Relaxed surfaces of BeSe (F-43m)

Miller indices refer to the conventional cell with roughly a = 5.1 Å. A slab's termination, or an adsorbate's site, needn't be the most stable one. Unless it was free, the lattice is the bulk crystal's, which may come from another functional.

A (110) slab (8 Be and 8 Se atoms), relaxed in r2SCAN+rVV10:
16
Lattice="3.6403 0 0 0 5.1482 0 0 0 26.6411" pbc="T T F"
Se 1.82 1.306 6.824
Be 0 0.296 7.366
Be 1.82 2.511 8.697
Se 0 3.802 8.774
Se 1.82 1.246 10.576
Be 0 5.099 10.609
Be 1.82 2.525 12.401
Se 0 3.812 12.418
Se 1.82 1.237 14.223
Be 0 5.099 14.24
Be 1.82 2.525 16.033
Se 0 3.82 16.066
Se 1.82 1.228 17.867
Be 0 5.085 17.944
Be 1.82 2.87 19.275
Se 0 3.88 19.817

A (110) slab with Se6 beyond the crystal's formula (12 Be and 18 Se atoms), relaxed in r2SCAN+rVV10:
30
Lattice="5.1482 0 0 0 7.2807 0 0 0 28.4613" pbc="T T F"
Se 0.676 5.46 7.383
Se 4.117 3.787 8.451
Se 4.117 7.134 8.451
Be 2.513 5.46 8.704
Se 2.366 1.82 8.778
Be 5.042 3.749 10.499
Be 5.042 7.172 10.499
Se 1.312 5.46 10.633
Se 1.04 1.82 10.742
Be 2.513 1.82 12.428
Se 3.782 3.648 12.383
Se 3.782 7.273 12.383
Be 2.492 5.46 12.452
Be 5.062 0.002 14.231
Se 1.212 1.82 14.231
Be 5.062 3.638 14.231
Se 1.189 5.46 14.231
Be 2.513 1.82 16.034
Be 2.492 5.46 16.01
Se 3.782 3.648 16.079
Se 3.782 7.273 16.079
Se 1.04 1.82 17.719
Se 1.312 5.46 17.828
Be 5.042 3.749 17.962
Be 5.042 7.172 17.962
Se 2.366 1.82 19.683
Be 2.513 5.46 19.757
Se 4.117 3.787 20.01
Se 4.117 7.134 20.01
Se 0.676 5.46 21.078

A (110) slab with Se4 beyond the crystal's formula (12 Be and 16 Se atoms), relaxed in r2SCAN+rVV10:
28
Lattice="5.1482 0 0 0 7.2807 0 0 0 28.4613" pbc="T T F"
Se 0.119 5.46 7.507
Se 3.999 3.754 8.627
Se 3.999 7.167 8.627
Be 2.704 5.46 9.113
Se 1.431 1.82 10.452
Be 0.109 0.054 10.604
Be 0.109 3.586 10.604
Se 1.325 5.46 10.718
Se 3.924 0.021 12.398
Be 2.584 1.82 12.352
Se 3.924 3.62 12.398
Be 2.678 5.46 12.468
Be 0.065 0.023 14.231
Se 1.358 1.82 14.231
Be 0.065 3.617 14.231
Se 1.347 5.46 14.231
Be 2.678 5.46 15.993
Se 3.924 0.021 16.063
Be 2.584 1.82 16.109
Se 3.924 3.62 16.063
Se 1.325 5.46 17.743
Be 0.109 0.054 17.857
Be 0.109 3.586 17.857
Se 1.431 1.82 18.009
Be 2.704 5.46 19.348
Se 3.999 3.754 19.835
Se 3.999 7.167 19.835
Se 0.119 5.46 20.954

A (110) slab with Se4 beyond the crystal's formula (14 Be and 18 Se atoms), relaxed in r2SCAN+rVV10:
32
Lattice="6.3052 0 0 2.1017 5.9446 0 0 0 28.4613" pbc="T T F"
Se 6.375 2.531 6.836
Se 4.474 3.75 7.29
Se 7.503 5.3 8.645
Be 1.119 3.121 8.7
Se 3.182 2.256 8.782
Be 5.418 5.196 8.841
Be 6.268 0.04 10.525
Se 6.357 2.271 10.555
Be 4.226 2.971 10.635
Se 4.208 5.222 10.623
Be 3.202 0.019 12.426
Se 3.176 2.241 12.433
Be 1.07 2.999 12.394
Se 7.394 5.23 12.395
Be 0.03 0.028 14.214
Se 6.341 2.254 14.231
Be 4.24 2.991 14.248
Se 4.231 5.221 14.231
Be 3.187 0.04 16.036
Se 7.375 5.22 16.028
Se 3.192 2.256 16.067
Be 1.082 2.982 16.067
Be 6.312 0.022 17.826
Se 4.225 5.199 17.838
Se 6.362 2.264 17.906
Be 4.228 2.924 17.937
Be 2.501 0.404 19.62
Se 7.391 5.221 19.679
Se 3.294 2.335 19.816
Be 1.214 2.987 19.761
Se 2.925 5.94 21.172
Se 6.613 2.194 21.626
